Relaxed structures: Sb3Ta on amorphous HfSiO4

The learned potential PET-MAD made the oxide and the electrode by melting and quenching. DFT then relaxed the atoms toward forces of 0.1 eV/Å.

A periodic stack of oxide and electrode (Hf19O76Sb35Si19Ta11), relaxed in r2SCAN:
160
Lattice="10.5 0 0 0 10.5 0 0 0 27.2542" pbc="T T T"
O 3.614 8.376 0.145
O 5.675 3.803 0.191
Si 4.091 4.145 0.201
O 7.644 5.419 0.179
Si 6.82 6.833 0.188
Si 3.268 9.963 0.224
Si 7.29 3.845 0.338
O 3.617 5.693 0.447
O 7.801 7.995 0.666
O 0.445 6.109 0.846
O 7.118 0.231 0.89
Si 0.199 10.316 0.868
O 4.362 0.268 1.099
O 1.871 10.316 1.081
Si 4.028 7.123 1.154
O 5.627 6.908 1.302
O 3.544 3.315 1.506
O 10.456 1.177 1.717
O 7.976 3.307 1.69
O 10.009 9.124 1.659
Si 5.785 0.382 1.857
Hf 8.098 9.142 2.223
O 0.805 3.325 2.257
O 3.289 7.473 2.526
Hf 0.719 5.283 2.599
Hf 1.737 1.384 2.844
O 5.795 1.689 2.759
Hf 9.372 2.595 2.841
O 5.992 9.572 2.821
Si 3.643 3.817 3.044
O 2.644 5.057 3.245
O 8.556 0.499 3.327
O 5.109 4.124 3.646
O 3.23 2.435 3.842
O 9.668 4.526 3.761
O 7.834 7.996 3.821
O 1.979 10.227 3.86
O 0.868 6.746 4.044
O 0.427 1.822 4.317
O 5.278 6.977 4.311
Hf 3.112 6.943 4.488
Hf 5.258 1.964 4.661
O 8.253 2.59 4.664
Hf 5.644 9.029 4.833
Si 8.207 0.94 4.854
O 4.287 0.315 5.22
O 6.715 0.483 5.218
Hf 5.508 5.223 5.357
Si 7.979 7.475 5.366
O 7.673 5.851 5.556
Si 0.347 7.094 5.57
O 3.925 8.453 5.644
Hf 9.222 4.327 5.731
O 3.613 5.47 5.661
Hf 2.515 9.922 5.679
O 9.479 7.918 5.756
O 9.349 0.541 5.921
Si 0.178 1.513 5.941
O 5.739 3.297 6.008
O 1.608 8.024 5.963
O 6.887 8.317 6.193
O 0.044 5.678 6.276
O 1.402 0.748 6.626
O 10.349 2.945 6.564
Sb 7.484 2.982 8.077
Sb 5.034 5.329 8.476
Sb 4.699 0.733 8.777
Sb 8.108 0.219 9.175
Sb 3.631 3.203 9.759
Sb 9.943 6.623 9.907
Ta 7.564 5.03 9.976
Sb 6.451 7.721 10.147
Sb 9.469 2.629 10.174
Sb 3.62 6.898 10.364
Ta 6.466 2.127 10.661
Ta 5.408 4.856 11.401
Sb 9.264 9.024 11.389
Sb 4.565 10.479 11.431
Sb 1.817 0.807 12.078
Sb 0.084 5.25 12.333
Ta 7.928 6.273 12.37
Ta 8.242 3.493 12.615
Ta 6.456 8.738 12.948
Sb 7.75 0.737 13.006
Sb 1.093 8.832 13.349
Sb 5.548 2.778 13.369
Sb 5.329 6.324 13.832
Sb 2.716 3.143 14.13
Sb 10.266 2.687 14.502
Sb 8.789 8.009 14.537
Sb 4.228 9.81 14.542
Ta 1.724 0.585 15.048
Sb 7.728 5.128 15.049
Ta 6.857 10.03 15.544
Ta 7.441 2.247 15.559
Ta 4.538 1.729 15.896
Sb 9.599 0.295 16.211
Sb 1.93 8.26 16.367
Sb 10.317 4.734 16.577
Sb 3.152 4.291 16.799
Sb 5.621 7.651 17.129
Sb 8.496 8.153 17.408
Ta 3.869 9.911 17.495
Sb 2.123 1.69 17.662
Sb 5.998 3.697 17.672
Sb 8.997 2.647 18.026
Sb 6.261 0.815 18.092
Sb 2.104 8.059 19.309
Sb 4.88 7.923 19.896
O 10.067 4.493 20.233
Sb 3.423 10.359 20.247
O 9.745 7.128 20.828
O 2.552 2.763 20.906
O 0.174 1.465 20.999
Si 9.2 5.578 21.062
O 7.62 5.387 21.161
Hf 0.698 3.326 21.388
O 8.276 0.701 21.892
O 4.495 4.172 21.916
Si 9.771 1.144 22.294
O 6.663 2.752 22.296
Si 3.374 3.114 22.266
Si 10.405 7.168 22.347
Hf 6.311 4.697 22.534
O 1.484 7.366 22.543
O 9.989 5.547 22.583
Si 7.075 1.304 22.811
O 9.812 2.746 22.902
O 5.893 0.235 22.961
O 2.031 3.888 22.997
O 9.58 8.183 23.27
O 10.405 0.204 23.405
O 3.718 1.952 23.357
O 5.13 5.972 23.709
O 7.094 7.662 23.71
O 2.505 9.796 23.711
O 7.56 4.62 24.117
Hf 4.331 0.187 24.187
Hf 2.53 7.783 24.173
O 7.849 1.61 24.281
O 4.542 8.412 24.366
Si 5.718 7.251 24.46
Si 8.464 8.127 24.45
Hf 8.897 3.447 24.666
Hf 1.032 0.08 24.989
Hf 1.803 3.852 24.994
O 1.997 6 25.117
O 1.002 2.071 25.156
O 8.132 9.516 25.189
O 10.418 4.554 25.525
O 9.043 7.071 25.527
O 1.135 8.374 25.497
O 5.63 0.535 25.692
O 2.996 0.093 26.028
O 6.074 7.055 26.029
Hf 7.472 0.616 26.068
O 3.371 3.606 26.142
Hf 0.303 6.534 26.19
O 7.954 2.837 26.456
O 10.238 0.036 26.613

A periodic stack of oxide and electrode (Hf19O76Sb35Si19Ta11), relaxed in r2SCAN:
160
Lattice="10.5 0 0 0 10.5 0 0 0 27.012" pbc="T T T"
O 6.328 1.453 0.027
O 9.146 8.436 0.034
Hf 6.088 3.518 0.164
O 9.521 0.762 0.274
O 5.556 7.199 0.273
Si 5.498 0.27 0.775
O 4.426 4.724 0.814
O 2.168 8.768 0.824
O 6.486 9.51 0.883
Hf 2.667 0.362 1.249
O 0.519 4.1 1.335
O 9.329 6.272 1.273
O 2.423 6.404 1.313
O 2.789 2.284 1.413
Si 5.934 8.096 1.541
Hf 2.437 4.195 1.693
Si 9.691 0.885 1.892
O 6.908 4.28 1.984
O 4.703 0.55 2.13
Hf 9.268 4.277 2.142
O 0.785 0.653 2.338
O 9.132 2.305 2.393
O 7.151 7.528 2.364
O 4.6 8.401 2.381
Hf 8.984 8.14 2.464
O 8.934 10.088 2.464
Hf 2.559 7.757 2.834
O 4.742 3.339 3.226
O 2.714 9.798 3.159
Si 5.916 4.45 3.303
O 0.569 7.912 3.305
O 5.388 5.961 3.534
O 2.151 4.546 3.581
O 9.61 5.102 3.893
Hf 4.787 10.017 4.032
Hf 1.543 0.494 4.375
O 8.854 8.203 4.425
O 6.025 0.876 4.529
O 3.328 7.131 4.53
O 1.124 2.342 4.628
O 6.627 3.961 4.695
Si 4.932 6.908 4.828
Si 10.4 8.204 4.851
O 5.527 8.405 4.909
O 3.475 0.81 4.979
Si 1.885 3.741 4.984
Hf 4.927 2.444 5.094
O 0.549 9.593 5.348
Si 10.031 5.405 5.46
O 3.292 3.472 5.707
O 0.135 6.904 5.752
O 0.79 4.5 5.908
O 5.445 6.085 6.135
O 8.706 5.17 6.357
Hf 6.811 4.771 6.588
O 5.971 2.903 6.851
Sb 4.549 0.022 8.229
Sb 8.072 0.495 8.34
Sb 0.161 2.075 8.687
Ta 5.841 2.47 8.788
Sb 1.718 9.94 8.897
Sb 3.467 3.881 9.058
Sb 10.014 4.781 9.607
Sb 6.941 4.889 9.64
Sb 2.884 7.326 9.63
Sb 5.633 8.261 9.674
Ta 8.354 2.46 10.42
Ta 3.71 10.105 11.111
Sb 8.743 10.253 11.147
Ta 0.913 0.688 11.405
Sb 5.89 1.307 11.47
Sb 3.176 2.591 11.595
Sb 0.141 3.479 12.062
Sb 1.811 8.357 12.128
Ta 6.296 9.053 12.339
Sb 5.444 6.315 12.912
Sb 7.732 3.174 13.022
Sb 8.314 6.954 12.957
Sb 2.801 0.737 13.922
Ta 4.169 8.765 13.911
Sb 2.674 6.099 14.074
Sb 10.077 0.807 14.288
Sb 6.798 0.027 14.545
Sb 10.095 8.252 14.764
Ta 7.23 4.995 15.019
Ta 6.565 7.815 15.3
Sb 10.047 4.426 15.535
Ta 7.994 2.254 15.745
Sb 5.159 2.849 15.699
Sb 2.183 8.036 16.114
Sb 4.755 5.776 16.236
Ta 8.688 9.982 16.644
Ta 8.664 6.899 16.7
Sb 4.523 9.54 16.655
Sb 0.974 0.326 16.833
Sb 6.909 4.268 17.841
Sb 9.708 2.193 18.091
Sb 0.49 5.89 18.067
Sb 6.635 8.372 18.229
Sb 7.014 1.061 18.321
Sb 9.996 8.645 18.811
Sb 8.556 6.087 19.549
O 2.259 2.361 20.302
O 4.883 3.427 20.405
O 4.405 0.804 20.583
O 3.306 8.648 20.581
Si 3.806 2.289 20.719
O 7.63 2.979 21.436
O 1.942 6.285 21.377
Si 3.15 7.351 21.468
O 4.577 6.571 21.586
O 10.069 1.855 21.996
Hf 3.964 9.984 21.957
Hf 1.419 2.024 22.073
Hf 5.92 3.46 22.089
O 3.703 2.437 22.447
O 1.949 0.094 22.496
O 5.734 9.241 22.48
O 8.135 10.289 22.539
O 6.751 5.479 22.643
Si 1.331 5.572 22.709
Hf 8.319 1.728 22.791
O 1.567 3.984 22.763
O 10.329 6.024 22.951
Si 5.296 6.125 22.957
O 2.953 8.106 22.972
O 6.202 1.857 23.33
O 4.626 4.679 23.324
Si 7.15 9.234 23.25
O 7.82 7.786 23.456
Hf 8.532 5.94 23.697
O 2.364 5.903 23.985
O 3.937 0.003 24.072
O 8.518 3.831 24.059
Hf 3.253 3.596 24.24
O 4.876 7.09 24.189
O 1.776 1.946 24.281
Si 3.235 7.266 24.431
Hf 1.861 10.253 24.516
O 6.948 9.857 24.831
O 10.429 9.901 24.755
O 8.427 1.521 24.943
Hf 5.427 0.883 24.955
O 4.696 2.706 25.399
Si 8.827 3.031 25.449
O 2.423 8.384 25.355
O 8.845 6.18 25.598
O 10.383 2.991 25.8
Si 1.342 2.387 25.86
O 5.864 5.057 25.872
Hf 8.873 10.111 25.877
O 2.311 3.663 26.059
O 3.412 6.492 26.086
O 1.675 0.878 26.414
O 0.702 6.853 26.442
O 4.276 0.048 26.73
O 8.041 3.577 26.741
Si 4.822 5.903 26.756
Si 9.625 6.882 26.805
Si 2.137 7.4 26.943

A periodic stack of oxide and electrode (Hf19O76Sb35Si19Ta11), relaxed in r2SCAN:
160
Lattice="10.5 0 0 0 10.5 0 0 0 27.6511" pbc="T T T"
Hf 2.322 9.265 0.049
O 4.427 9.952 0.073
Si 9.44 8.959 0.217
O 2.601 3.263 0.329
O 9.174 0.043 0.509
Hf 8.201 4.224 0.539
O 6.153 7.731 0.483
O 1.921 0.499 0.783
O 4.95 1.836 1.05
Hf 0.839 4.518 0.967
O 3.294 7.87 1.409
O 7.759 2.176 1.496
O 9.142 8.053 1.512
Si 8.195 0.582 1.677
Hf 5.308 8.962 1.75
Hf 2.859 1.872 1.773
O 9.454 5.137 1.899
O 6.902 10.139 1.924
O 6.517 4.572 1.966
O 1.174 6.447 2.164
O 1.122 3.001 2.367
O 3.914 10.347 2.617
Hf 6.041 2.672 2.659
Si 2.36 7.438 2.678
Hf 9.749 6.858 2.944
O 9.147 0.527 3.038
O 1.714 8.914 3.116
O 4.084 3.025 3.194
O 5.327 7.726 3.367
Hf 6.173 5.81 3.63
Si 2.753 10.074 3.718
O 2.195 1.128 3.78
O 7.897 6.613 3.804
O 6.246 1.249 3.976
O 2.962 6.734 4.026
Hf 0.284 2.235 4.098
O 9.419 8.56 4.205
O 9.015 3.004 4.348
Si 9.344 10.165 4.436
O 6.598 3.955 4.482
O 0.03 6.039 4.782
O 0.041 0.487 5.093
Hf 3.402 2.751 5.079
O 3.338 9.531 5.081
O 1.442 3.338 5.24
Si 7.886 3.452 5.422
Hf 7.609 8.008 5.433
O 8.034 10.096 5.408
O 6.019 6.593 5.519
Hf 4.36 7.866 5.474
O 3.701 4.535 5.696
Hf 6.235 0.726 5.812
Hf 2.04 5.637 5.751
O 5.894 9.119 6.099
O 4.474 1.56 6.17
O 8.573 4.668 6.244
Si 9.728 5.814 6.248
O 7.399 2.248 6.372
O 8.879 7.165 6.627
O 3.049 7.038 6.652
O 0.541 5.474 7.118
Sb 2.947 1.008 8.822
Sb 0.431 2.226 9.053
Sb 5.175 2.93 9.246
Sb 6.867 7.431 9.575
Sb 0.232 7.009 9.932
Sb 2.535 8.728 10.332
Sb 7.869 4.848 10.407
Sb 9.486 9.898 10.42
Sb 4.229 5.238 10.512
Sb 1.382 4.418 10.576
Ta 1.303 0.754 11.527
Sb 7.283 0.883 11.481
Ta 8.626 7.447 11.935
Sb 6.039 8.74 11.981
Sb 3.889 1.363 12.055
Ta 5.681 3.388 12.193
Ta 0.663 8.462 12.561
Sb 10.485 2.707 13.003
Ta 2.654 3.719 12.978
Ta 3.389 9.162 13.033
Ta 9.598 0.079 13.317
Sb 7.36 5.302 13.278
Sb 2.843 6.593 13.587
Sb 10.467 6.021 13.842
Ta 1.918 0.668 14.164
Sb 7.286 1.587 14.322
Sb 8.572 8.326 14.624
Sb 4.833 4.039 14.817
Sb 4.743 0.194 14.945
Ta 0.85 8.271 15.577
Sb 2.102 3.153 15.719
Sb 5.869 6.7 15.689
Sb 10.358 0.297 16.124
Ta 3.518 8.4 16.169
Sb 9.539 3.909 16.35
Ta 2.724 0.536 16.836
Sb 6.678 3.19 17.109
Sb 2.374 5.926 17.187
Sb 10.092 6.519 17.661
Sb 5.448 9.571 17.946
Sb 9.31 1.845 18.334
Sb 6.587 5.872 18.254
Sb 1.531 8.938 18.443
Sb 4.531 1.682 18.709
Sb 4.025 7.322 19.12
Sb 1.537 1.21 19.383
O 1.067 4.886 20.54
O 3.655 3.833 20.841
O 7.921 9.513 20.906
O 9.174 3.944 21.01
O 9.268 6.617 20.957
Si 10.115 5.257 21.23
Si 2.36 4.541 21.498
Hf 5.045 2.553 21.594
O 6.68 3.523 21.659
O 5.949 0.757 21.777
O 8.452 1.545 21.799
Si 7.489 0.225 21.901
Si 8.225 3.13 22.034
O 2.82 5.951 22.143
Hf 8.355 7.973 22.142
O 1.897 3.502 22.673
O 0.002 5.326 22.789
O 6.699 7.186 22.879
O 2.869 8.422 23.04
O 7.885 9.894 23.301
Si 2.871 6.867 23.463
O 4.362 3.072 23.557
O 8.545 3.558 23.568
O 9.717 7.716 23.573
O 2.591 1.198 23.671
Si 2.708 2.786 23.858
Si 10.453 6.347 24.024
O 4.341 6.532 24.151
Si 5.962 6.602 24.195
Hf 3.334 9.939 24.182
O 6.678 1.661 24.395
O 6.624 5.074 24.393
O 1.541 6.563 24.403
O 5.223 9.739 24.542
Si 8.178 4.503 24.828
O 9.385 5.567 25.05
Hf 6.932 10.387 25.053
Hf 5.619 3.13 25.271
O 2.3 3.41 25.282
O 6.443 7.413 25.513
O 2.537 9.395 25.794
O 4.506 1.682 26.133
O 7.588 3.635 26.105
O 4.452 4.408 26.342
Si 2.88 4.179 26.623
O 8.308 8.567 26.714
O 6.675 0.553 26.959
Si 7.185 7.362 26.969
O 1.901 5.378 27.108
O 7.856 5.958 27.32
Si 5.152 0.865 27.37
O 0.454 8.69 27.447
O 9.978 3.678 27.556
